Relaxed structures from a DFT study of the aqueous cleavage of the In-O bond of In(OH)2(H2O)-OZn(OH)(H2O)2 (a cluster model of an oxide of In, Ga, Zn or Sn, such as IGZO or ITO) by F⁻; 3 further explicit waters

They can include metastable forms and fragments. Learned potentials proposed many of the starting structures.

The reactants' complex (1 F, 15 H, 1 In, 10 O and 1 Zn atoms, charge -1, singlet), relaxed in B3LYP-D4 in a continuum of water:
28
pbc="F F F"
O -2.505 -1.923 0.545
Zn -0.701 -1.295 0.53
O 0.534 -2.04 1.989
O 0.347 -1.609 -1.216
O -0.302 0.629 0.832
In 1.79 1.019 0.625
O 2.613 2.862 1.073
O 1.365 1.914 -1.464
O 2.018 -0.043 2.493
F -0.245 0.394 -2.705
O -4.033 -0.175 -0.689
O 2.658 -0.519 -0.535
O -1.993 1.651 -1.164
H -2.574 -2.803 0.147
H 1.064 -2.8 1.702
H 1.208 -1.288 2.247
H 1.292 -1.328 -1
H 0.054 -0.891 -1.858
H 2.83 2.879 2.017
H 0.733 1.325 -1.995
H -0.854 1.131 0.189
H 2.948 -0.254 2.659
H -4.68 0.136 -0.039
H -3.485 -0.872 -0.207
H 3.16 -1.102 0.054
H 0.931 2.78 -1.405
H -1.419 1.175 -1.816
H -2.756 1.046 -1.01

The products' complex (1 F, 15 H, 1 In, 10 O and 1 Zn atoms, charge -1, singlet), relaxed in B3LYP-D4 in a continuum of water:
28
pbc="F F F"
O -2.815 -0.261 2.985
Zn -1.643 -0.289 1.48
O -0.916 -2.06 0.837
O 0.041 0.835 1.653
O -2.607 0.357 -0.178
In 0.913 0.042 -1.738
O 0.006 -1.899 -1.536
O 2.128 -0.214 -3.413
O -1.018 0.875 -2.052
F 1.564 2.101 -1.566
O 0.05 3.165 0.275
O 1.859 -0.284 0.148
O 1.627 -2.356 1.789
H -2.332 -0.487 3.793
H -0.608 -2.003 -0.15
H -0.076 -2.282 1.311
H -0.035 1.736 1.239
H 0.793 0.399 1.133
H -0.68 -2.012 -2.21
H 2.056 -1.132 -3.714
H -3.17 1.132 -0.028
H -1.955 0.604 -0.964
H -0.931 1.837 -2.13
H 0.66 2.831 -0.44
H 0.53 3.887 0.707
H 2.675 0.234 0.205
H 1.826 -1.616 1.145
H 2.057 -3.141 1.419

An intermediate (1 F, 15 H, 1 In, 10 O and 1 Zn atoms, charge -1, singlet), relaxed in B3LYP-D4 in a continuum of water:
28
pbc="F F F"
O 0.799 2.654 1.715
Zn -0.258 1.085 1.487
O -1.587 1.266 -0.079
O -1.499 0.167 2.853
O 0.753 -0.582 1.162
In -0.398 -2.025 0.066
O -2.245 -1.206 -0.568
O 0.121 -4.026 -0.05
O 0.632 -1.341 -1.702
F -1.392 -2.241 2.018
O 2.046 2.474 -0.711
O 0.064 1.187 -2.22
O 2.91 -0.227 -0.695
H 0.249 3.45 1.762
H -1.047 1.412 -0.899
H -1.976 0.341 -0.248
H -2.416 0.482 2.851
H -1.53 -0.81 2.587
H -2.939 -1.518 0.032
H -0.292 -4.506 0.683
H 0.592 -1.977 -2.43
H 0.259 0.201 -2.12
H 1.606 2.598 0.173
H 2.71 0.736 -0.726
H 1.33 2.157 -1.302
H -0.24 1.32 -3.129
H 2.163 -0.657 -1.186
H 1.586 -0.413 0.677

An intermediate (1 F, 15 H, 1 In, 10 O and 1 Zn atoms, charge -1, singlet), relaxed in B3LYP-D4 in a continuum of water:
28
pbc="F F F"
O -0.217 0.735 3.036
Zn 1.066 0.73 1.616
O 0.564 2.407 0.53
O 2.959 0.475 1.431
O 0.359 -0.741 0.223
In -0.559 -0.073 -1.935
O 1.465 0.119 -2.364
O -1.417 1.469 -0.794
O -1.541 -1.904 -1.795
F -1.32 0.52 -3.791
O 2.845 -1.363 -0.559
O -2.483 0.499 1.569
O -1.823 -2.105 0.871
H -0.095 -0.028 3.619
H -0.239 2.145 -0.045
H 1.262 2.673 -0.088
H -0.332 -1.358 0.605
H 3.362 0.159 2.252
H 1.604 0.174 -3.321
H -1.931 2.074 -1.349
H -2.256 -1.941 -2.448
H 1.174 -1.264 -0.003
H 3.042 -0.697 0.156
H 2.499 -0.823 -1.317
H -2.179 0.878 0.709
H -1.687 0.591 2.163
H -2.214 -1.24 1.149
H -1.91 -2.113 -0.12

A reactant or product on its own (9 H, 1 In, 7 O and 1 Zn atoms, singlet), relaxed in B3LYP-D4 in a continuum of water:
18
pbc="F F F"
O -0.963 1.696 3.061
Zn -0.475 0.694 1.532
O 1.407 -0.132 1.733
O -1.546 -1.022 1.121
O -0.326 1.356 -0.344
In 0.447 -0.054 -1.745
O 0.834 0.687 -3.608
O 2.078 -0.802 -0.687
O -1.106 -1.399 -1.4
H -1.782 2.187 2.902
H 1.758 -0.433 0.825
H 1.451 -0.904 2.319
H 0.118 2.216 -0.406
H -2.498 -0.946 1.291
H -0.008 0.839 -4.066
H 2.913 -0.426 -1.006
H -1.442 -1.255 0.132
H -0.86 -2.301 -1.656
